Relaxed structures from a DFT study of Sn on Ga's site at the threading edge (a-type) dislocation in GaN (P63mc)

They can include metastable forms and reference structures, such as a clean host or a free molecule. Learned potentials proposed many of the starting structures, and made any amorphous part.

The defect in the dipole's cell (Ga339N340Sn, net moment 1 μB), relaxed in r2SCAN:
680
Lattice="27.1054 0 -0.0001 1.511 27.6512 -0.0001 0 0 10.3674" pbc="T T T"
Ga 19.521 1.549 0.003
Ga 16.183 1.615 0.002
Ga 22.866 1.606 0.002
Ga 12.812 1.776 0.002
Ga 26.256 1.762 0.002
Ga 2.559 1.941 0.001
Ga 9.422 1.952 0.001
Ga 17.882 4.291 0
Ga 21.162 4.279 0
Ga 4.123 4.739 0.002
Ga 7.865 4.757 0.002
Ga 19.523 7.014 0
Ga 17.975 9.808 0.002
Ga 21.074 9.775 0.002
Ga 14.912 9.944 0.001
Ga 24.165 9.852 0.002
Ga 27.194 10.046 0.001
Ga 11.896 10.13 0.001
Ga 19.52 12.546 0.002
Ga 22.579 12.568 0.002
Ga 16.497 12.694 0.001
Ga 25.588 12.766 0
Ga 13.501 12.894 0.001
Ga 1.445 13.055 -0.001
Ga 10.527 13.122 0
Ga 4.453 13.264 -0.001
Ga 7.515 13.285 0
Ga 15.075 15.658 0
Ga 26.985 15.761 0
Ga 12.078 15.86 0.002
Ga 2.898 15.97 0.002
Ga 9.046 16.012 0.003
Ga 5.97 16.053 0.002
Ga 16.718 18.402 0.004
Ga 25.342 18.463 0.004
Ga 13.692 18.599 0.003
Ga 1.279 18.677 0.003
Ga 10.62 18.744 0.003
Ga 4.382 18.792 0.003
Ga 7.507 18.813 0.003
Ga 12.324 21.446 -0.001
Ga 2.669 21.487 -0.001
Ga 9.113 21.541 0.001
Ga 5.896 21.557 0
Ga 17.413 23.905 0.007
Ga 24.658 23.925 0.008
Ga 14.099 24.083 0.001
Ga 27.992 24.107 0.001
Ga 4.212 24.247 0
Ga 10.792 24.231 0
Ga 7.506 24.287 0
Ga 19.325 26.494 0.007
Ga 22.74 26.496 0.007
Ga 15.919 26.675 0.004
Ga 26.162 26.68 0.004
Ga 12.541 26.846 0.002
Ga 2.454 26.851 0.002
Ga 5.838 26.999 0
Ga 9.172 26.997 0
N 17.978 9.817 1.947
N 21.077 9.781 1.946
N 24.17 9.86 1.945
N 14.907 9.955 1.948
N 11.878 10.145 1.946
N 27.211 10.055 1.943
N 3.036 10.376 1.925
N 8.943 10.419 1.925
N 5.989 10.65 1.901
N 19.526 12.563 1.937
N 22.573 12.585 1.936
N 16.504 12.706 1.942
N 25.581 12.777 1.939
N 13.509 12.914 1.945
N 1.436 13.066 1.937
N 10.533 13.135 1.939
N 4.438 13.293 1.93
N 7.527 13.314 1.931
N 21.037 15.298 1.919
N 18.047 15.431 1.931
N 24.023 15.475 1.93
N 15.081 15.682 1.944
N 26.976 15.78 1.94
N 12.086 15.878 1.944
N 2.888 15.988 1.94
N 9.058 16.03 1.941
N 5.971 16.067 1.941
N 19.571 18.114 1.906
N 22.488 18.132 1.906
N 16.686 18.436 1.94
N 25.371 18.493 1.939
N 13.679 18.618 1.945
N 1.29 18.693 1.943
N 4.386 18.8 1.946
N 7.51 18.82 1.947
N 10.62 18.756 1.946
N 18.572 21.153 1.933
N 23.48 21.175 1.931
N 15.476 21.299 1.948
N 26.594 21.341 1.947
N 19.521 1.528 1.968
N 16.188 1.589 1.968
N 22.862 1.576 1.968
N 26.257 1.732 1.966
N 12.812 1.752 1.966
N 2.564 1.916 1.968
N 9.418 1.931 1.968
N 5.995 2.093 1.975
N 17.882 4.277 1.962
N 21.165 4.263 1.962
N 24.474 4.337 1.962
N 14.585 4.373 1.963
N 0.733 4.499 1.964
N 11.24 4.539 1.965
N 4.169 4.711 1.973
N 7.817 4.73 1.974
N 19.524 7.009 1.955
N 22.733 7.031 1.955
N 16.323 7.074 1.956
N 25.955 7.146 1.955
N 13.121 7.214 1.957
N 2.093 7.363 1.953
N 9.892 7.415 1.954
N 5.212 7.798 1.952
N 6.78 7.808 1.953
N 12.306 21.448 1.952
N 2.687 21.484 1.952
N 9.111 21.538 1.954
N 5.901 21.552 1.953
N 17.48 23.891 1.977
N 24.591 23.907 1.977
N 14.114 24.068 1.963
N 27.977 24.087 1.963
N 4.208 24.228 1.961
N 10.798 24.215 1.961
N 7.507 24.273 1.961
N 19.344 26.461 1.977
N 22.721 26.461 1.977
N 15.926 26.644 1.968
N 26.155 26.644 1.968
N 2.452 26.821 1.965
N 12.545 26.821 1.965
N 5.834 26.974 1.967
N 9.176 26.974 1.967
N 21.031 23.653 2.102
Ga 19.914 19.942 2.485
Ga 22.142 19.959 2.484
Ga 17.845 0.676 2.595
Ga 21.198 0.675 2.595
Ga 14.464 0.832 2.596
Ga 24.593 0.83 2.596
Ga 0.894 1.006 2.595
Ga 11.079 1.009 2.595
Ga 4.31 1.176 2.592
Ga 7.678 1.178 2.592
Ga 16.215 3.439 2.594
Ga 19.52 3.379 2.594
Ga 22.833 3.424 2.594
Ga 12.878 3.593 2.594
Ga 26.189 3.57 2.594
Ga 2.485 3.756 2.598
Ga 9.497 3.773 2.598
Ga 5.995 3.971 2.598
Ga 17.909 6.122 2.594
Ga 21.135 6.107 2.594
Ga 14.686 6.218 2.593
Ga 24.374 6.178 2.593
Ga 0.529 6.336 2.592
Ga 11.449 6.38 2.592
Ga 3.819 6.535 2.593
Ga 8.175 6.556 2.594
Ga 19.52 8.849 2.595
Ga 16.403 8.917 2.596
Ga 22.649 8.87 2.595
Ga 25.757 8.982 2.596
Ga 13.324 9.058 2.596
Ga 1.7 9.188 2.597
Ga 10.292 9.247 2.597
Ga 4.611 9.554 2.59
Ga 7.378 9.571 2.59
Ga 17.98 11.65 2.594
Ga 21.057 11.61 2.593
Ga 24.131 11.692 2.594
Ga 14.946 11.799 2.594
Ga 27.151 11.897 2.592
Ga 11.946 11.996 2.593
Ga 3.008 12.197 2.592
Ga 8.973 12.24 2.593
Ga 5.989 12.406 2.592
Ga 19.512 14.38 2.59
Ga 22.574 14.401 2.589
Ga 16.499 14.539 2.591
Ga 25.582 14.607 2.59
Ga 13.523 14.762 2.592
Ga 1.44 14.896 2.592
Ga 10.529 14.966 2.593
Ga 4.448 15.096 2.594
Ga 7.507 15.117 2.594
Ga 21.036 17.096 2.572
Ga 18.057 17.25 2.585
Ga 24.014 17.292 2.585
Ga 15.125 17.527 2.592
Ga 26.943 17.615 2.592
Ga 12.111 17.715 2.592
Ga 2.865 17.81 2.593
Ga 5.954 17.888 2.593
Ga 9.051 17.853 2.593
Ga 16.966 20.258 2.587
Ga 25.097 20.309 2.586
Ga 13.846 20.45 2.587
Ga 1.129 20.515 2.587
Ga 4.313 20.627 2.59
Ga 7.504 20.649 2.591
Ga 10.685 20.586 2.59
Ga 19.114 22.911 2.623
Ga 22.951 22.93 2.623
Ga 15.733 23.119 2.588
Ga 26.347 23.156 2.589
Ga 2.577 23.312 2.59
Ga 12.418 23.279 2.589
Ga 5.869 23.385 2.59
Ga 9.139 23.373 2.59
Ga 21.031 25.567 2.62
Ga 17.583 25.725 2.594
Ga 24.488 25.738 2.595
Ga 14.193 25.901 2.593
Ga 27.898 25.917 2.593
Ga 4.174 26.067 2.592
Ga 7.506 26.115 2.591
Ga 10.83 26.056 2.592
N 17.913 6.126 4.547
N 21.128 6.113 4.547
N 14.71 6.218 4.546
N 24.349 6.183 4.545
N 0.448 6.327 4.542
N 11.534 6.367 4.543
N 3.561 6.493 4.522
N 8.438 6.512 4.523
N 19.517 8.843 4.539
N 16.404 8.906 4.539
N 22.643 8.863 4.539
N 13.342 9.042 4.538
N 25.741 8.97 4.536
N 1.662 9.168 4.532
N 10.333 9.223 4.534
N 4.539 9.539 4.502
N 7.454 9.555 4.503
N 17.969 11.632 4.533
N 21.057 11.596 4.532
N 24.14 11.675 4.532
N 14.939 11.782 4.536
N 27.157 11.882 4.533
N 11.942 11.976 4.537
N 3.005 12.191 4.523
N 8.979 12.233 4.525
N 5.99 12.37 4.512
N 19.5 14.351 4.521
N 22.588 14.373 4.521
N 16.494 14.527 4.53
N 25.59 14.597 4.528
N 13.515 14.743 4.537
N 1.446 14.886 4.531
N 10.522 14.955 4.534
N 4.454 15.08 4.528
N 7.5 15.101 4.529
N 21.038 17.018 4.49
N 18.083 17.247 4.514
N 23.991 17.291 4.514
N 15.143 17.514 4.536
N 26.927 17.607 4.534
N 12.116 17.704 4.539
N 2.861 17.802 4.536
N 9.047 17.844 4.538
N 5.95 17.882 4.537
N 20.244 19.861 4.535
N 21.816 19.873 4.534
N 17.117 20.247 4.541
N 24.95 20.302 4.54
N 13.894 20.447 4.547
N 28.188 20.517 4.545
N 4.299 20.631 4.545
N 10.697 20.586 4.546
N 7.502 20.652 4.545
N 17.843 0.699 4.563
N 21.2 0.7 4.563
N 14.465 0.856 4.559
N 24.591 0.858 4.559
N 0.891 1.034 4.559
N 11.081 1.032 4.559
N 4.314 1.209 4.563
N 7.674 1.208 4.563
N 19.52 3.394 4.556
N 22.83 3.444 4.555
N 16.216 3.455 4.555
N 12.887 3.607 4.555
N 26.18 3.589 4.554
N 2.471 3.77 4.562
N 9.511 3.784 4.562
N 5.996 4.031 4.574
N 19.181 22.94 4.584
N 22.885 22.96 4.583
N 15.758 23.127 4.554
N 26.322 23.169 4.554
N 2.568 23.329 4.552
N 12.426 23.292 4.553
N 5.866 23.399 4.551
N 9.14 23.385 4.551
N 21.032 25.591 4.593
N 17.592 25.748 4.56
N 24.479 25.764 4.56
N 14.197 25.922 4.558
N 27.893 25.944 4.557
N 4.175 26.094 4.557
N 7.505 26.136 4.556
N 10.828 26.08 4.557
Ga 4.885 7.715 5.087
Ga 7.111 7.731 5.088
Ga 16.185 1.615 5.186
Ga 19.521 1.552 5.186
Ga 22.864 1.605 5.186
Ga 12.814 1.774 5.185
Ga 26.253 1.759 5.185
Ga 2.558 1.94 5.185
Ga 9.423 1.951 5.184
Ga 5.995 2.126 5.181
Ga 17.882 4.292 5.184
Ga 21.163 4.28 5.184
Ga 14.591 4.387 5.182
Ga 24.467 4.356 5.182
Ga 0.713 4.513 5.179
Ga 11.261 4.548 5.179
Ga 4.122 4.739 5.185
Ga 7.866 4.756 5.186
Ga 19.523 7.014 5.183
Ga 22.72 7.037 5.183
Ga 16.335 7.076 5.182
Ga 25.91 7.148 5.18
Ga 13.167 7.211 5.18
Ga 1.946 7.355 5.18
Ga 10.043 7.403 5.181
Ga 17.975 9.809 5.185
Ga 21.074 9.775 5.185
Ga 14.912 9.945 5.185
Ga 24.165 9.853 5.186
Ga 27.194 10.047 5.185
Ga 11.896 10.131 5.185
Ga 3.013 10.376 5.18
Ga 8.969 10.416 5.18
Ga 5.99 10.575 5.168
Ga 19.519 12.546 5.185
Ga 22.579 12.569 5.185
Ga 16.497 12.695 5.184
Ga 25.588 12.767 5.183
Ga 13.502 12.896 5.184
Ga 1.444 13.056 5.183
Ga 10.527 13.123 5.184
Ga 4.452 13.265 5.183
Ga 7.515 13.285 5.183
Ga 21.038 15.261 5.182
Ga 18.053 15.425 5.182
Ga 24.019 15.469 5.182
Ga 15.078 15.662 5.184
Ga 26.982 15.765 5.183
Ga 12.08 15.861 5.186
Ga 2.897 15.971 5.186
Ga 9.047 16.013 5.186
Ga 5.97 16.054 5.185
Ga 19.648 18.098 5.178
Ga 22.415 18.116 5.179
Ga 16.729 18.413 5.185
Ga 25.332 18.475 5.185
Ga 13.697 18.603 5.187
Ga 1.275 18.681 5.187
Ga 10.621 18.745 5.187
Ga 4.38 18.794 5.186
Ga 7.507 18.814 5.186
Ga 18.836 21.102 5.177
Ga 23.223 21.125 5.176
Ga 15.562 21.285 5.182
Ga 26.512 21.331 5.182
Ga 12.331 21.446 5.183
Ga 2.662 21.488 5.183
Ga 9.115 21.541 5.184
Ga 5.894 21.557 5.184
Ga 21.032 23.701 5.195
Ga 17.494 23.904 5.18
Ga 24.577 23.923 5.181
Ga 14.126 24.08 5.183
Ga 27.966 24.105 5.183
Ga 4.205 24.246 5.183
Ga 10.8 24.23 5.183
Ga 7.506 24.287 5.184
Ga 19.335 26.496 5.193
Ga 22.73 26.498 5.193
Ga 15.929 26.667 5.188
Ga 26.152 26.672 5.188
Ga 2.45 26.847 5.186
Ga 12.546 26.843 5.185
Ga 5.837 26.998 5.184
Ga 9.173 26.996 5.184
N 26.257 1.732 7.149
N 12.812 1.752 7.15
N 17.882 4.277 7.146
N 21.165 4.263 7.146
N 24.474 4.337 7.146
N 14.585 4.373 7.147
N 0.733 4.499 7.148
N 11.24 4.539 7.149
N 19.524 7.009 7.139
N 22.733 7.031 7.139
N 16.324 7.074 7.14
N 25.955 7.146 7.139
N 13.121 7.214 7.141
N 2.093 7.363 7.136
N 9.892 7.415 7.138
N 5.212 7.798 7.135
N 6.78 7.808 7.136
N 17.978 9.817 7.13
N 21.077 9.78 7.129
N 24.17 9.86 7.129
N 14.907 9.955 7.132
N 11.878 10.145 7.13
N 27.211 10.055 7.127
N 3.036 10.376 7.108
N 8.943 10.419 7.109
N 5.989 10.65 7.085
N 19.526 12.563 7.12
N 22.573 12.584 7.12
N 16.504 12.706 7.125
N 25.581 12.776 7.123
N 13.509 12.914 7.129
N 1.437 13.066 7.121
N 10.533 13.135 7.123
N 4.438 13.292 7.114
N 7.527 13.313 7.114
N 21.037 15.297 7.102
N 18.047 15.431 7.115
N 24.023 15.474 7.114
N 15.081 15.681 7.127
N 26.977 15.779 7.123
N 12.086 15.878 7.127
N 2.888 15.988 7.123
N 9.057 16.03 7.125
N 5.971 16.067 7.124
N 19.572 18.114 7.092
N 22.488 18.132 7.092
N 16.685 18.433 7.121
N 25.372 18.491 7.12
N 13.679 18.618 7.128
N 1.291 18.692 7.126
N 4.386 18.8 7.129
N 7.51 18.82 7.13
N 10.62 18.756 7.13
N 18.566 21.133 7.098
N 23.486 21.155 7.098
N 15.475 21.298 7.132
N 26.596 21.34 7.132
N 12.305 21.448 7.136
N 2.688 21.484 7.135
N 9.11 21.538 7.137
N 5.902 21.552 7.137
N 17.463 23.897 7.134
N 24.607 23.913 7.134
N 14.112 24.069 7.142
N 27.98 24.088 7.142
N 4.208 24.228 7.143
N 10.797 24.216 7.143
N 7.507 24.273 7.144
N 2.453 26.821 7.148
N 12.544 26.821 7.149
N 19.521 1.526 7.153
N 16.188 1.588 7.152
N 22.862 1.575 7.152
N 2.564 1.916 7.152
N 9.418 1.931 7.152
N 5.995 2.093 7.158
N 4.169 4.711 7.156
N 7.817 4.73 7.157
N 21.031 23.632 7.181
N 19.338 26.458 7.163
N 22.727 26.458 7.163
N 15.925 26.644 7.152
N 26.156 26.644 7.152
N 5.834 26.974 7.15
N 9.176 26.974 7.15
Ga 19.914 19.943 7.677
Ga 22.142 19.959 7.676
Ga 19.073 22.901 7.743
Ga 22.991 22.922 7.743
Ga 17.846 0.672 7.78
Ga 21.197 0.671 7.78
Ga 14.464 0.833 7.778
Ga 24.594 0.83 7.778
Ga 0.894 1.006 7.779
Ga 11.079 1.01 7.778
Ga 4.31 1.176 7.776
Ga 7.678 1.178 7.776
Ga 16.216 3.439 7.778
Ga 19.52 3.377 7.778
Ga 22.832 3.423 7.778
Ga 12.878 3.593 7.777
Ga 26.189 3.57 7.778
Ga 2.485 3.756 7.781
Ga 9.497 3.774 7.781
Ga 5.995 3.972 7.782
Ga 17.909 6.122 7.778
Ga 21.135 6.106 7.777
Ga 14.686 6.218 7.777
Ga 24.374 6.178 7.777
Ga 0.529 6.335 7.776
Ga 11.449 6.38 7.776
Ga 3.818 6.535 7.777
Ga 8.175 6.556 7.778
Ga 19.52 8.849 7.779
Ga 16.403 8.916 7.78
Ga 22.649 8.869 7.779
Ga 25.757 8.982 7.78
Ga 13.324 9.058 7.78
Ga 1.7 9.188 7.781
Ga 10.291 9.247 7.781
Ga 4.611 9.554 7.774
Ga 7.378 9.57 7.774
Ga 17.98 11.649 7.778
Ga 21.057 11.61 7.777
Ga 24.131 11.692 7.777
Ga 14.946 11.799 7.778
Ga 27.151 11.897 7.776
Ga 11.946 11.996 7.777
Ga 3.008 12.196 7.776
Ga 8.973 12.239 7.776
Ga 5.989 12.406 7.776
Ga 19.512 14.38 7.773
Ga 22.574 14.401 7.773
Ga 16.499 14.539 7.775
Ga 25.582 14.607 7.773
Ga 13.522 14.762 7.775
Ga 1.44 14.895 7.775
Ga 10.528 14.966 7.776
Ga 4.448 15.096 7.778
Ga 7.507 15.117 7.778
Ga 21.036 17.095 7.756
Ga 18.057 17.25 7.769
Ga 24.014 17.292 7.768
Ga 15.124 17.526 7.774
Ga 26.944 17.613 7.774
Ga 12.11 17.714 7.776
Ga 2.866 17.809 7.777
Ga 5.954 17.888 7.777
Ga 9.051 17.853 7.777
Ga 16.962 20.252 7.767
Ga 25.102 20.303 7.767
Ga 13.844 20.449 7.77
Ga 1.131 20.514 7.77
Ga 4.314 20.626 7.773
Ga 7.504 20.648 7.774
Ga 10.684 20.586 7.773
Ga 15.725 23.12 7.768
Ga 26.354 23.157 7.768
Ga 2.579 23.312 7.771
Ga 12.415 23.28 7.771
Ga 5.869 23.385 7.773
Ga 9.139 23.373 7.773
Ga 21.032 25.546 7.759
Ga 17.579 25.722 7.78
Ga 24.493 25.735 7.78
Ga 14.191 25.901 7.776
Ga 27.9 25.917 7.776
Ga 4.174 26.067 7.775
Ga 7.506 26.115 7.775
Ga 10.83 26.056 7.775
N 17.841 0.696 9.748
N 21.202 0.697 9.747
N 14.461 0.861 9.742
N 24.595 0.863 9.741
N 0.894 1.037 9.742
N 11.079 1.035 9.743
N 4.315 1.21 9.746
N 7.673 1.209 9.746
N 19.52 3.392 9.74
N 22.831 3.444 9.738
N 16.216 3.455 9.739
N 12.886 3.608 9.738
N 26.181 3.591 9.738
N 2.472 3.771 9.745
N 9.51 3.785 9.746
N 17.913 6.125 9.731
N 21.128 6.112 9.731
N 14.71 6.218 9.73
N 24.349 6.183 9.729
N 0.448 6.327 9.725
N 11.534 6.367 9.726
N 3.561 6.493 9.706
N 8.438 6.513 9.706
N 19.517 8.842 9.723
N 16.404 8.905 9.723
N 22.643 8.863 9.722
N 13.342 9.042 9.722
N 25.741 8.97 9.72
N 1.662 9.168 9.716
N 10.333 9.223 9.717
N 4.54 9.538 9.686
N 7.454 9.555 9.686
N 17.969 11.632 9.717
N 21.057 11.596 9.716
N 24.139 11.675 9.715
N 14.939 11.781 9.72
N 27.158 11.881 9.716
N 11.942 11.975 9.72
N 3.005 12.19 9.707
N 8.979 12.233 9.708
N 5.99 12.37 9.696
N 19.5 14.351 9.705
N 22.588 14.372 9.704
N 16.493 14.526 9.714
N 25.591 14.596 9.712
N 13.513 14.741 9.72
N 1.449 14.883 9.714
N 10.521 14.954 9.717
N 4.455 15.079 9.712
N 7.5 15.1 9.713
N 21.038 17.018 9.674
N 18.081 17.246 9.698
N 23.993 17.29 9.698
N 15.135 17.506 9.719
N 26.934 17.599 9.717
N 12.112 17.702 9.722
N 2.864 17.8 9.719
N 9.046 17.843 9.721
N 5.951 17.881 9.72
N 20.236 19.869 9.726
N 21.824 19.88 9.725
N 17.087 20.227 9.726
N 24.981 20.281 9.725
N 13.881 20.442 9.729
N 28.201 20.512 9.728
N 4.303 20.629 9.728
N 10.693 20.585 9.729
N 7.502 20.651 9.729
N 18.936 22.898 9.689
N 23.13 22.923 9.689
N 15.702 23.128 9.737
N 26.377 23.169 9.736
N 2.584 23.329 9.734
N 12.409 23.291 9.735
N 5.869 23.399 9.734
N 9.136 23.385 9.734
N 21.032 25.598 9.746
N 17.575 25.749 9.749
N 24.497 25.766 9.748
N 14.189 25.925 9.741
N 27.901 25.946 9.741
N 4.178 26.095 9.741
N 7.505 26.137 9.74
N 10.825 26.081 9.741
N 5.996 4.032 9.758
Ga 4.885 7.715 10.271
Ga 7.111 7.731 10.272
Sn 21.031 23.508 10.321
Ga 5.995 2.127 10.365
Ga 14.591 4.388 10.365
Ga 24.467 4.356 10.365
Ga 0.713 4.514 10.363
Ga 11.26 4.55 10.363
Ga 22.719 7.036 10.366
Ga 16.335 7.076 10.366
Ga 25.911 7.148 10.364
Ga 13.167 7.211 10.364
Ga 1.946 7.355 10.364
Ga 10.042 7.403 10.364
Ga 3.013 10.375 10.363
Ga 8.969 10.416 10.364
Ga 5.99 10.574 10.352
Ga 21.038 15.262 10.365
Ga 18.053 15.424 10.366
Ga 24.019 15.468 10.366
Ga 19.647 18.099 10.36
Ga 22.416 18.117 10.36
Ga 18.777 21.087 10.362
Ga 23.281 21.113 10.36
Ga 15.542 21.282 10.364
Ga 26.532 21.329 10.364
